Relaxed structures from a DFT study of P on Si's site at the C core of the basal 90° Shockley partial in SiC (P63mc)

They can include metastable forms and reference structures, such as a clean host or a free molecule. Learned potentials proposed many of the starting structures, and made any amorphous part.

The defect in the dipole's cell (C448PSi447, charge -1), relaxed in r2SCAN:
896
Lattice="19.5527 -20.1928 -1.5565 17.7566 20.1928 1.5522 0 0 12.3107" pbc="T T T"
Si 8.961 -2.349 -0.155
C 17.573 -17.966 -0.023
Si 19.366 -17.344 -0.021
C 19.451 -15.45 -0.019
Si 15.937 -14.796 -0.017
Si 21.242 -14.826 -0.02
C 15.969 -12.906 -0.015
C 21.282 -12.922 -0.018
Si 14.205 -12.276 -0.013
Si 19.512 -12.289 -0.016
Si 24.853 -12.317 -0.021
C 14.205 -10.404 -0.011
C 19.521 -10.397 -0.013
C 24.866 -10.402 -0.016
Si 12.43 -9.791 -0.012
Si 17.743 -9.766 -0.011
Si 23.085 -9.759 -0.014
Si 28.433 -9.767 -0.016
C 12.416 -7.922 -0.015
C 17.723 -7.874 -0.007
C 23.077 -7.847 -0.009
C 28.442 -7.835 -0.01
Si 8.882 -7.336 -0.023
Si 14.174 -7.284 -0.008
Si 19.491 -7.242 -0.007
Si 24.859 -7.201 -0.009
Si 30.235 -7.21 -0.019
C 8.884 -5.481 -0.041
C 14.137 -5.41 -0.003
C 19.44 -5.352 -0.004
C 24.83 -5.288 -0.003
C 30.261 -5.291 -0.024
Si 10.645 -4.88 -0.003
Si 5.414 -4.808 -0.019
Si 15.879 -4.749 -0.001
Si 21.203 -4.707 -0.007
Si 32.081 -4.692 -0.016
Si 26.619 -4.621 0.03
C 10.636 -3.053 0.021
C 5.508 -2.912 0.011
C 15.784 -2.86 0.005
C 21.09 -2.812 -0.008
C 32.161 -2.786 -0.023
Si 13.998 -2.253 0.011
Si 3.771 -2.213 -0.008
Si 19.27 -2.198 -0.001
Si 24.643 -2.117 0.013
Si 30.373 -2.11 -0.033
C 13.813 -0.368 0.023
C 19.063 -0.313 0.002
C 35.997 -0.304 -0.017
Si 5.756 0.231 0.024
C 26.564 -2.686 0.09
Si 12.016 0.224 0.07
Si 27.167 0.537 0.369
Si 9.426 0.178 1.322
C 8.024 -2.947 1.422
Si 25.078 0.535 1.405
C 8.96 2.078 1.433
C 20.224 -17.98 1.521
C 22.116 -15.467 1.52
C 16.803 -15.433 1.52
Si 23.92 -14.859 1.515
Si 18.582 -14.809 1.519
C 13.324 -12.883 1.526
C 18.621 -12.913 1.522
C 23.952 -12.943 1.518
Si 16.856 -12.282 1.523
Si 22.179 -12.299 1.521
C 11.549 -10.411 1.528
C 16.86 -10.399 1.527
C 22.191 -10.396 1.525
C 27.54 -10.413 1.522
Si 9.773 -9.803 1.526
Si 15.085 -9.777 1.528
Si 20.409 -9.764 1.527
Si 25.761 -9.759 1.524
C 9.766 -7.939 1.516
C 15.065 -7.895 1.53
C 20.393 -7.863 1.531
C 25.763 -7.835 1.529
Si 11.535 -7.328 1.529
Si 16.825 -7.257 1.532
Si 22.168 -7.228 1.53
Si 27.549 -7.192 1.533
C 11.52 -5.477 1.532
C 6.265 -5.446 1.513
C 16.776 -5.373 1.537
C 22.121 -5.332 1.533
C 27.557 -5.27 1.545
Si 8.027 -4.834 1.482
Si 13.249 -4.789 1.536
Si 18.529 -4.727 1.536
Si 23.893 -4.678 1.534
Si 29.384 -4.659 1.53
C 2.889 -2.86 1.528
C 13.188 -2.906 1.546
C 18.417 -2.834 1.539
C 23.777 -2.783 1.536
C 29.453 -2.761 1.529
P 6.357 -2.256 1.489
Si 11.419 -2.311 1.544
Si 16.613 -2.217 1.548
Si 21.94 -2.176 1.535
Si 33.115 -2.175 1.52
C 6.353 -0.562 1.508
C 1.324 -0.315 1.537
C 21.696 -0.293 1.533
C 33.353 -0.282 1.493
Si 3.136 0.301 1.542
Si 19.895 0.328 1.545
Si 35.154 0.335 1.514
Si 29.922 0.393 1.52
C 3.342 2.194 1.534
C 19.726 2.221 1.546
Si 10.743 2.737 1.527
Si 5.178 2.784 1.527
Si 21.468 2.866 1.542
Si 31.854 2.893 1.538
C 10.685 4.65 1.537
C 5.244 4.691 1.529
C 16.068 4.71 1.546
C 21.396 4.751 1.546
C 31.918 4.779 1.538
Si 7.056 5.292 1.514
Si 12.465 5.306 1.544
Si 17.836 5.354 1.545
Si 28.424 5.459 1.546
C 7.076 7.222 1.529
C 12.443 7.222 1.543
C 17.799 7.251 1.544
C 23.119 7.286 1.548
C 28.424 7.323 1.542
Si 10.652 7.845 1.54
Si 16.012 7.868 1.544
Si 21.342 7.891 1.545
Si 26.65 7.919 1.549
C 10.658 9.768 1.541
C 16.008 9.764 1.543
C 21.33 9.769 1.542
C 26.643 9.779 1.541
Si 14.229 10.399 1.543
Si 19.56 10.4 1.542
Si 24.869 10.39 1.541
C 14.253 12.307 1.544
C 19.575 12.291 1.54
C 24.868 12.257 1.535
Si 16.042 12.929 1.543
Si 21.35 12.906 1.538
C 16.097 14.824 1.543
C 21.393 14.789 1.537
Si 17.893 15.452 1.541
C 18.002 17.348 1.543
Si 16.253 17.994 1.542
Si 27.66 -2.095 1.605
C 11.238 -0.433 1.567
C 16.399 -0.332 1.565
Si 14.568 0.277 1.594
C 14.382 2.173 1.559
C 30.079 2.287 1.554
C 24.909 2.387 1.552
Si 16.15 2.817 1.552
Si 26.66 2.992 1.601
C 26.663 4.847 1.573
Si 23.146 5.406 1.552
C 28.152 -0.241 1.735
C 8.841 -0.536 2.827
Si 8.886 -7.328 3.049
C 8.888 -5.469 3.028
C 5.542 -2.904 3.009
Si 8.902 -2.304 2.983
Si 24.683 -2.121 3.045
C 30.815 -0.25 3.01
C 24.411 -0.238 3.002
Si 32.558 0.359 3.045
C 6.078 2.115 3.039
Si 7.949 2.688 2.987
C 7.955 4.63 3.033
C 17.568 -17.964 3.056
Si 19.361 -17.341 3.057
C 19.448 -15.447 3.058
Si 15.947 -14.782 3.061
Si 21.239 -14.824 3.056
C 15.975 -12.898 3.063
C 21.28 -12.921 3.059
Si 14.207 -12.278 3.067
Si 19.51 -12.289 3.061
Si 24.855 -12.317 3.055
C 14.207 -10.406 3.068
C 19.52 -10.397 3.065
C 24.867 -10.402 3.062
Si 12.433 -9.796 3.067
Si 17.742 -9.767 3.067
Si 23.085 -9.759 3.064
Si 28.433 -9.765 3.064
C 12.421 -7.931 3.065
C 17.721 -7.875 3.071
C 23.077 -7.847 3.068
C 28.442 -7.834 3.073
Si 14.175 -7.285 3.069
Si 19.49 -7.243 3.07
Si 24.859 -7.202 3.068
Si 30.235 -7.209 3.073
C 14.138 -5.411 3.073
C 19.437 -5.354 3.074
C 24.833 -5.291 3.069
C 30.262 -5.291 3.081
Si 5.427 -4.8 3.051
Si 10.644 -4.846 3.06
Si 15.876 -4.746 3.077
Si 21.201 -4.709 3.072
Si 32.088 -4.699 3.069
Si 26.622 -4.623 3.074
C 10.629 -2.993 3.07
C 15.777 -2.856 3.086
C 21.083 -2.817 3.073
C 32.181 -2.804 3.072
C 26.572 -2.69 3.077
Si 3.797 -2.215 3.056
Si 13.982 -2.247 3.097
Si 19.265 -2.2 3.079
Si 30.411 -2.114 3.065
C 3.964 -0.334 3.099
C 19.05 -0.316 3.078
C 35.99 -0.302 3.065
Si 5.815 0.211 3.062
Si 0.495 0.321 3.081
Si 17.247 0.309 3.093
Si 22.554 0.36 3.051
C 11.651 2.106 3.102
C 17.071 2.203 3.088
C 22.354 2.247 3.083
C 32.705 2.254 3.07
C 27.523 2.377 3.146
Si 2.485 2.827 3.078
Si 13.442 2.766 3.099
Si 18.823 2.843 3.083
Si 24.069 2.931 3.102
Si 34.481 2.87 3.067
Si 29.274 2.998 3.089
C 13.374 4.673 3.086
C 18.741 4.731 3.083
C 24.03 4.802 3.101
C 29.297 4.851 3.08
Si 9.757 5.267 3.071
Si 15.152 5.329 3.086
Si 20.499 5.375 3.084
Si 25.781 5.447 3.106
Si 31.068 5.436 3.078
C 9.757 7.202 3.078
C 15.121 7.236 3.083
C 20.464 7.265 3.083
C 25.769 7.313 3.091
Si 7.977 7.855 3.07
Si 13.331 7.855 3.083
Si 18.683 7.88 3.082
Si 23.994 7.908 3.086
Si 29.309 7.92 3.082
C 13.332 9.765 3.082
C 18.674 9.768 3.081
C 23.985 9.775 3.08
Si 11.553 10.414 3.081
Si 16.9 10.4 3.081
Si 22.214 10.397 3.08
C 11.569 12.34 3.083
C 16.922 12.299 3.081
C 22.222 12.279 3.077
Si 13.367 12.949 3.081
Si 18.703 12.923 3.08
Si 23.997 12.878 3.073
C 13.412 14.849 3.08
C 18.757 14.812 3.079
Si 20.543 15.44 3.077
Si 15.223 15.466 3.081
C 15.326 17.364 3.08
Si 18.908 17.985 3.083
C 13.705 -0.371 3.153
Si 11.776 0.194 3.207
Si 27.872 0.563 3.441
Si 8.438 0.203 4.368
C 8.092 -3 4.529
Si 29.965 0.54 4.467
C 8.805 2.091 4.541
C 20.223 -17.977 4.592
Si 22.034 -17.358 4.592
C 22.114 -15.462 4.593
C 16.8 -15.434 4.599
Si 23.919 -14.856 4.586
Si 18.58 -14.809 4.598
C 13.321 -12.89 4.605
C 18.62 -12.913 4.601
C 23.952 -12.941 4.592
Si 16.855 -12.281 4.603
Si 22.178 -12.297 4.597
C 11.55 -10.411 4.606
C 16.859 -10.398 4.607
C 22.191 -10.395 4.602
C 27.539 -10.413 4.599
Si 9.773 -9.805 4.601
Si 15.084 -9.775 4.607
Si 20.409 -9.762 4.604
Si 25.761 -9.758 4.601
C 9.767 -7.943 4.588
C 15.064 -7.893 4.61
C 20.394 -7.861 4.608
C 25.761 -7.832 4.607
Si 11.533 -7.327 4.599
Si 16.824 -7.256 4.61
Si 22.171 -7.224 4.607
Si 27.545 -7.182 4.612
C 11.517 -5.473 4.6
C 6.267 -5.445 4.59
C 16.775 -5.373 4.616
C 22.127 -5.326 4.61
C 27.535 -5.246 4.624
Si 8.039 -4.851 4.569
Si 13.253 -4.8 4.615
Si 18.528 -4.727 4.614
Si 23.904 -4.67 4.607
Si 29.339 -4.608 4.606
C 2.908 -2.86 4.598
C 13.194 -2.922 4.631
C 18.416 -2.835 4.618
C 23.811 -2.767 4.599
C 29.336 -2.633 4.601
Si 11.422 -2.376 4.648
Si 6.425 -2.264 4.591
Si 16.614 -2.218 4.625
Si 21.951 -2.173 4.605
Si 33.126 -2.176 4.602
C 1.349 -0.315 4.627
C 16.411 -0.333 4.633
C 21.696 -0.293 4.582
C 33.353 -0.283 4.599
Si 3.176 0.301 4.644
Si 14.593 0.28 4.649
Si 19.893 0.327 4.606
Si 35.151 0.337 4.606
Si 25.118 0.386 4.6
C 3.363 2.191 4.619
C 14.397 2.176 4.633
C 19.721 2.22 4.62
C 24.957 2.285 4.633
C 30.137 2.39 4.617
Si 10.677 2.676 4.615
Si 5.209 2.763 4.605
Si 16.158 2.82 4.627
Si 21.461 2.866 4.619
Si 31.887 2.936 4.611
C 10.657 4.618 4.619
C 5.256 4.678 4.606
C 16.072 4.712 4.623
C 21.393 4.752 4.622
C 26.661 4.834 4.648
C 31.937 4.808 4.614
Si 7.066 5.283 4.589
Si 12.45 5.289 4.621
Si 17.839 5.356 4.622
Si 23.14 5.419 4.627
Si 28.424 5.448 4.629
C 7.079 7.217 4.606
C 12.436 7.213 4.62
C 17.8 7.252 4.621
C 23.115 7.294 4.624
C 28.425 7.316 4.623
Si 10.652 7.848 4.616
Si 16.013 7.868 4.62
Si 21.34 7.894 4.622
Si 26.651 7.917 4.627
C 10.658 9.77 4.619
C 16.008 9.765 4.62
C 21.33 9.772 4.619
C 26.644 9.777 4.618
Si 14.23 10.402 4.62
Si 19.56 10.402 4.619
Si 24.87 10.391 4.618
C 14.253 12.31 4.62
C 19.577 12.293 4.618
C 24.871 12.262 4.612
Si 16.042 12.931 4.619
Si 21.354 12.91 4.616
C 16.097 14.825 4.619
C 21.401 14.795 4.613
Si 17.894 15.454 4.619
C 18.003 17.35 4.621
Si 16.252 17.995 4.62
Si 27.379 -2.066 4.672
C 6.621 -0.387 4.656
Si 26.666 2.973 4.674
C 26.892 -0.233 4.798
C 11.039 -0.553 4.893
C 9.493 -0.548 5.656
Si 8.987 -2.375 6.017
C 17.569 -17.965 6.129
Si 19.362 -17.34 6.13
C 19.449 -15.447 6.134
Si 15.937 -14.796 6.138
Si 21.24 -14.821 6.132
C 15.969 -12.906 6.141
C 21.281 -12.919 6.136
Si 14.205 -12.276 6.143
Si 19.511 -12.288 6.139
Si 24.852 -12.313 6.132
C 14.205 -10.404 6.145
C 19.52 -10.396 6.143
C 24.865 -10.4 6.139
Si 12.43 -9.792 6.146
Si 17.742 -9.766 6.145
Si 23.084 -9.758 6.141
Si 28.433 -9.765 6.139
C 12.415 -7.922 6.146
C 17.722 -7.874 6.148
C 23.077 -7.846 6.146
C 28.442 -7.834 6.145
Si 8.886 -7.349 6.126
Si 19.491 -7.242 6.148
Si 24.859 -7.201 6.146
Si 30.235 -7.209 6.137
C 8.895 -5.506 6.106
C 30.26 -5.291 6.131
Si 5.417 -4.799 6.126
Si 21.203 -4.707 6.149
Si 32.081 -4.692 6.139
C 5.503 -2.915 6.112
C 21.089 -2.812 6.147
C 32.16 -2.786 6.131
Si 3.8 -2.228 6.147
Si 30.373 -2.11 6.121
C 24.234 -0.262 6.104
C 36.001 -0.304 6.137
C 30.634 -0.217 6.073
Si 0.49 0.323 6.149
Si 22.491 0.351 6.131
Si 32.488 0.37 6.116
C 32.692 2.256 6.148
Si 7.957 2.72 6.105
Si 34.475 2.868 6.148
C 7.957 4.646 6.135
Si 7.977 7.857 6.148
Si 23.996 12.879 6.15
Si 14.173 -7.283 6.15
C 14.135 -5.409 6.158
C 19.439 -5.352 6.151
C 24.83 -5.288 6.152
Si 10.651 -4.89 6.151
Si 15.877 -4.748 6.157
Si 26.619 -4.621 6.185
C 10.663 -3.065 6.175
C 15.781 -2.859 6.167
C 26.564 -2.686 6.245
Si 13.994 -2.254 6.174
Si 19.268 -2.198 6.155
Si 24.643 -2.117 6.168
C 13.797 -0.368 6.201
C 4.049 -0.34 6.203
C 19.061 -0.313 6.157
Si 5.938 0.244 6.238
Si 17.244 0.309 6.173
C 6.097 2.141 6.173
C 11.692 2.116 6.161
C 17.07 2.203 6.168
C 22.346 2.247 6.153
C 27.512 2.354 6.225
Si 13.463 2.787 6.163
Si 18.824 2.84 6.162
Si 24.064 2.935 6.155
Si 29.265 2.947 6.172
C 13.383 4.685 6.162
C 18.742 4.73 6.162
C 24.027 4.804 6.159
C 29.291 4.82 6.166
Si 9.759 5.277 6.151
Si 15.158 5.335 6.16
Si 20.5 5.374 6.162
Si 25.781 5.445 6.18
Si 31.061 5.425 6.156
C 9.759 7.209 6.155
C 15.124 7.239 6.159
C 20.464 7.264 6.161
C 25.769 7.312 6.168
Si 13.333 7.856 6.157
Si 18.683 7.88 6.16
Si 23.994 7.907 6.163
Si 29.309 7.921 6.16
C 13.334 9.763 6.158
C 18.674 9.768 6.158
C 23.985 9.774 6.157
Si 11.555 10.41 6.158
Si 16.899 10.4 6.158
Si 22.214 10.397 6.157
C 11.575 12.33 6.161
C 16.921 12.299 6.158
C 22.222 12.278 6.154
Si 13.37 12.946 6.161
Si 18.704 12.923 6.157
C 13.418 14.846 6.162
C 18.759 14.813 6.155
Si 20.548 15.439 6.154
Si 15.226 15.465 6.159
C 15.332 17.363 6.16
Si 18.921 17.984 6.158
Si 11.997 0.218 6.261
Si 27.167 0.537 6.524
Si 9.425 0.202 7.421
C 8.074 -3.032 7.546
Si 8.034 -4.874 7.625
C 33.348 -0.282 7.645
Si 25.078 0.535 7.56
C 8.969 2.097 7.595
C 20.216 -17.977 7.669
Si 22.026 -17.356 7.668
C 22.111 -15.46 7.671
C 16.803 -15.433 7.675
Si 23.915 -14.851 7.668
Si 18.582 -14.809 7.674
C 13.324 -12.884 7.682
C 18.621 -12.912 7.677
C 23.951 -12.938 7.672
Si 16.856 -12.282 7.679
Si 22.177 -12.296 7.676
C 11.549 -10.412 7.685
C 16.86 -10.399 7.682
C 22.19 -10.395 7.68
C 27.539 -10.411 7.678
Si 9.773 -9.804 7.683
Si 15.084 -9.777 7.684
Si 20.409 -9.763 7.682
Si 25.76 -9.758 7.679
C 9.766 -7.942 7.674
C 15.065 -7.895 7.687
C 20.392 -7.863 7.686
C 25.762 -7.834 7.684
Si 11.532 -7.325 7.69
Si 16.825 -7.257 7.689
Si 22.168 -7.227 7.685
Si 27.549 -7.191 7.689
C 6.258 -5.451 7.669
C 11.513 -5.468 7.7
C 16.776 -5.373 7.694
C 22.121 -5.332 7.688
C 27.557 -5.27 7.701
Si 13.245 -4.787 7.697
Si 18.529 -4.727 7.692
Si 23.893 -4.678 7.689
Si 29.384 -4.659 7.685
C 2.89 -2.868 7.678
C 13.176 -2.899 7.714
C 18.418 -2.834 7.695
C 23.778 -2.783 7.691
C 29.453 -2.761 7.684
Si 6.379 -2.351 7.673
Si 11.404 -2.309 7.707
Si 16.613 -2.217 7.706
Si 21.941 -2.175 7.69
Si 33.115 -2.175 7.673
C 1.33 -0.315 7.685
C 16.402 -0.332 7.723
C 21.697 -0.293 7.688
Si 3.141 0.306 7.693
Si 19.897 0.328 7.699
Si 35.147 0.336 7.663
Si 29.921 0.393 7.675
C 3.343 2.198 7.687
C 14.386 2.177 7.716
C 19.727 2.221 7.7
C 30.079 2.287 7.71
C 24.909 2.387 7.707
Si 5.177 2.795 7.683
Si 10.753 2.752 7.687
Si 16.154 2.82 7.708
Si 21.469 2.866 7.697
Si 31.854 2.893 7.693
C 5.244 4.698 7.683
C 10.689 4.659 7.694
C 16.069 4.712 7.702
C 21.397 4.751 7.701
C 26.663 4.848 7.728
C 31.918 4.779 7.694
Si 7.054 5.305 7.667
Si 12.468 5.312 7.7
Si 17.838 5.355 7.7
Si 23.146 5.406 7.706
Si 28.424 5.459 7.702
C 7.075 7.229 7.684
C 12.444 7.225 7.698
C 17.799 7.252 7.699
C 23.119 7.286 7.702
C 28.425 7.323 7.698
Si 10.653 7.849 7.695
Si 16.013 7.869 7.699
Si 21.342 7.891 7.699
Si 26.65 7.919 7.704
C 10.658 9.77 7.697
C 16.008 9.765 7.698
C 21.331 9.769 7.696
C 26.644 9.779 7.696
Si 14.23 10.4 7.698
Si 19.56 10.399 7.696
Si 24.868 10.389 7.695
C 14.253 12.308 7.699
C 19.575 12.29 7.695
C 24.867 12.257 7.689
Si 16.042 12.929 7.697
Si 21.351 12.906 7.693
C 16.098 14.823 7.697
C 21.395 14.787 7.69
Si 17.895 15.451 7.695
C 18.007 17.346 7.694
Si 16.257 17.994 7.695
Si 27.66 -2.095 7.761
C 11.182 -0.422 7.799
Si 14.578 0.283 7.752
Si 26.66 2.992 7.756
C 6.749 -0.519 7.891
C 28.152 -0.241 7.891
C 8.275 -0.527 8.661
Si 8.807 -2.351 9.086
Si 7.938 2.713 9.137
C 17.567 -17.966 9.211
Si 19.36 -17.342 9.211
C 19.448 -15.448 9.213
Si 15.947 -14.783 9.216
Si 21.238 -14.823 9.212
C 15.975 -12.898 9.219
C 21.28 -12.92 9.215
Si 14.207 -12.278 9.222
Si 19.51 -12.289 9.217
Si 24.854 -12.317 9.211
C 14.206 -10.406 9.224
C 19.52 -10.397 9.221
C 24.867 -10.402 9.218
Si 12.432 -9.794 9.223
Si 17.742 -9.768 9.222
Si 23.085 -9.759 9.22
Si 28.432 -9.765 9.22
C 12.419 -7.928 9.223
C 17.722 -7.876 9.226
C 23.077 -7.847 9.223
C 28.442 -7.834 9.228
Si 8.884 -7.334 9.208
Si 14.174 -7.283 9.225
Si 19.49 -7.243 9.226
Si 24.859 -7.202 9.223
Si 30.235 -7.209 9.229
C 8.879 -5.477 9.19
C 14.136 -5.408 9.231
C 19.438 -5.354 9.229
C 24.833 -5.291 9.225
C 30.262 -5.291 9.236
Si 5.409 -4.812 9.216
Si 10.619 -4.829 9.219
Si 15.876 -4.747 9.234
Si 21.202 -4.709 9.227
Si 32.088 -4.699 9.225
Si 26.622 -4.623 9.23
C 5.49 -2.937 9.225
C 10.574 -2.939 9.233
C 15.775 -2.855 9.244
C 21.085 -2.817 9.228
C 32.181 -2.804 9.226
C 26.572 -2.69 9.233
Si 3.78 -2.24 9.218
Si 19.268 -2.199 9.234
Si 24.684 -2.121 9.2
Si 30.411 -2.114 9.22
C 3.949 -0.345 9.231
C 19.055 -0.315 9.231
C 30.814 -0.251 9.165
C 35.977 -0.303 9.21
C 24.411 -0.237 9.157
Si 0.472 0.323 9.218
Si 17.257 0.311 9.246
Si 22.555 0.36 9.206
Si 32.557 0.359 9.199
C 6.057 2.134 9.206
C 17.075 2.205 9.243
C 22.354 2.248 9.238
C 32.705 2.254 9.225
Si 18.826 2.844 9.238
Si 34.48 2.87 9.222
Si 29.274 2.998 9.245
C 7.95 4.64 9.187
C 13.378 4.681 9.242
C 18.743 4.732 9.238
C 29.298 4.85 9.236
Si 9.755 5.273 9.227
Si 15.156 5.333 9.242
Si 20.501 5.376 9.239
Si 31.068 5.436 9.233
C 9.757 7.205 9.233
C 15.123 7.239 9.239
C 20.464 7.265 9.238
C 25.77 7.313 9.247
Si 7.976 7.857 9.227
Si 13.332 7.857 9.239
Si 18.684 7.88 9.237
Si 23.994 7.908 9.241
Si 29.309 7.919 9.238
C 13.332 9.765 9.238
C 18.674 9.767 9.235
C 23.984 9.774 9.235
Si 11.553 10.415 9.237
Si 16.899 10.399 9.236
Si 22.212 10.395 9.235
C 11.569 12.341 9.239
C 16.92 12.298 9.236
C 22.218 12.274 9.232
Si 13.367 12.949 9.236
Si 18.702 12.92 9.234
Si 23.992 12.875 9.227
C 13.412 14.849 9.235
C 18.756 14.808 9.233
Si 20.542 15.432 9.23
Si 15.222 15.466 9.235
C 15.326 17.364 9.232
Si 18.911 17.982 9.233
Si 13.982 -2.247 9.258
C 13.718 -0.366 9.313
Si 5.751 0.243 9.262
C 11.667 2.12 9.26
C 27.524 2.377 9.302
Si 13.454 2.78 9.256
Si 24.07 2.931 9.257
C 24.03 4.803 9.256
Si 25.782 5.447 9.262
Si 11.834 0.218 9.38
Si 27.872 0.563 9.597
Si 8.313 0.209 10.488
Si 29.966 0.539 10.623
C 20.22 -17.98 10.748
Si 22.03 -17.362 10.748
C 22.113 -15.464 10.749
Si 23.917 -14.855 10.746
C 23.951 -12.941 10.749
C 9.764 -7.937 10.75
Si 8.021 -4.853 10.725
C 8.052 -2.996 10.678
C 21.697 -0.293 10.738
C 8.784 2.076 10.672
Si 7.059 5.283 10.748
C 16.801 -15.436 10.755
Si 18.582 -14.811 10.754
C 13.321 -12.89 10.761
C 18.621 -12.914 10.757
Si 16.856 -12.282 10.759
Si 22.178 -12.298 10.754
C 11.548 -10.41 10.761
C 16.86 -10.399 10.762
C 22.191 -10.396 10.758
C 27.538 -10.414 10.755
Si 9.772 -9.802 10.759
Si 15.085 -9.775 10.762
Si 20.41 -9.762 10.76
Si 25.761 -9.759 10.757
C 15.065 -7.894 10.764
C 20.394 -7.861 10.764
C 25.761 -7.833 10.762
Si 11.53 -7.319 10.754
Si 16.826 -7.257 10.765
Si 22.171 -7.225 10.763
Si 27.545 -7.182 10.767
C 6.257 -5.455 10.753
C 11.508 -5.457 10.752
C 16.777 -5.373 10.77
C 22.128 -5.327 10.765
C 27.535 -5.246 10.779
Si 13.248 -4.796 10.77
Si 18.529 -4.727 10.769
Si 23.905 -4.671 10.762
Si 29.339 -4.608 10.762
C 2.891 -2.867 10.762
C 13.177 -2.919 10.784
C 18.419 -2.835 10.772
C 23.812 -2.767 10.755
C 29.336 -2.633 10.757
Si 11.404 -2.36 10.807
Si 6.375 -2.28 10.754
Si 16.619 -2.217 10.779
Si 21.952 -2.173 10.76
Si 33.125 -2.176 10.757
Si 27.38 -2.066 10.827
C 6.543 -0.397 10.803
C 1.304 -0.316 10.754
C 16.425 -0.331 10.784
C 33.352 -0.284 10.754
Si 3.103 0.308 10.76
Si 14.617 0.286 10.804
Si 19.895 0.328 10.761
Si 35.15 0.336 10.76
Si 25.118 0.386 10.756
C 3.341 2.197 10.759
C 14.405 2.181 10.787
C 19.722 2.221 10.776
C 24.956 2.285 10.788
C 30.137 2.39 10.773
Si 10.678 2.675 10.77
Si 5.183 2.783 10.763
Si 16.164 2.824 10.782
Si 21.462 2.866 10.775
Si 31.888 2.936 10.767
Si 26.666 2.973 10.83
C 10.651 4.615 10.773
C 5.246 4.689 10.761
C 16.074 4.715 10.779
C 21.394 4.753 10.778
C 26.661 4.834 10.804
C 31.938 4.808 10.77
Si 12.449 5.289 10.778
Si 17.841 5.357 10.778
Si 23.14 5.419 10.783
Si 28.424 5.448 10.785
C 7.078 7.217 10.762
C 12.435 7.213 10.776
C 17.801 7.253 10.776
C 23.115 7.293 10.78
C 28.424 7.316 10.779
Si 10.65 7.847 10.773
Si 16.014 7.869 10.776
Si 21.34 7.893 10.777
Si 26.651 7.918 10.783
C 10.657 9.769 10.775
C 16.008 9.765 10.775
C 21.329 9.77 10.774
C 26.644 9.778 10.775
Si 14.23 10.402 10.776
Si 19.558 10.399 10.775
Si 24.869 10.39 10.773
C 14.252 12.31 10.775
C 19.572 12.288 10.773
C 24.867 12.26 10.767
Si 16.041 12.93 10.774
Si 21.348 12.902 10.771
C 16.095 14.824 10.773
C 21.389 14.781 10.769
Si 17.892 15.451 10.772
C 18 17.347 10.772
Si 16.249 17.994 10.772
C 11.021 -0.531 11.008
C 26.892 -0.234 10.953
C 9.468 -0.549 11.706
C 30.636 -0.218 12.23
C 3.916 -0.328 12.283
C 24.234 -0.262 12.26
Si 0.485 0.321 12.304
Si 17.247 0.31 12.329
Si 22.49 0.35 12.287
Si 32.491 0.37 12.273
C 6.057 2.127 12.311
C 11.694 2.119 12.306
C 17.071 2.203 12.324
C 22.346 2.247 12.309
C 32.693 2.255 12.304
Si 7.934 2.686 12.262
Si 13.464 2.79 12.317
Si 18.825 2.841 12.319
Si 24.064 2.935 12.311
Si 29.265 2.947 12.328
Si 34.477 2.866 12.305
C 7.949 4.627 12.287
C 13.383 4.686 12.316
C 18.742 4.73 12.317
C 24.027 4.804 12.315
C 29.291 4.819 12.322
Si 9.752 5.267 12.307
Si 15.158 5.336 12.316
Si 20.5 5.374 12.317
Si 25.781 5.445 12.336
Si 31.061 5.425 12.311
C 9.756 7.202 12.31
C 15.124 7.239 12.315
C 20.464 7.264 12.317
C 25.769 7.312 12.323
Si 7.976 7.854 12.304
Si 13.333 7.854 12.313
Si 18.683 7.879 12.316
Si 23.994 7.907 12.319
Si 29.309 7.921 12.315
C 13.334 9.762 12.313
C 18.673 9.767 12.314
C 23.984 9.774 12.313
Si 11.555 10.41 12.314
Si 16.899 10.399 12.314
Si 22.212 10.395 12.313
C 11.575 12.329 12.316
C 16.92 12.298 12.314
C 22.218 12.274 12.31
Si 13.369 12.946 12.316
Si 18.701 12.921 12.312
Si 23.992 12.873 12.307
C 13.417 14.846 12.318
C 18.754 14.81 12.311
Si 20.54 15.433 12.308
Si 15.225 15.465 12.314
C 15.332 17.363 12.314
Si 18.906 17.982 12.312
C 27.512 2.354 12.381
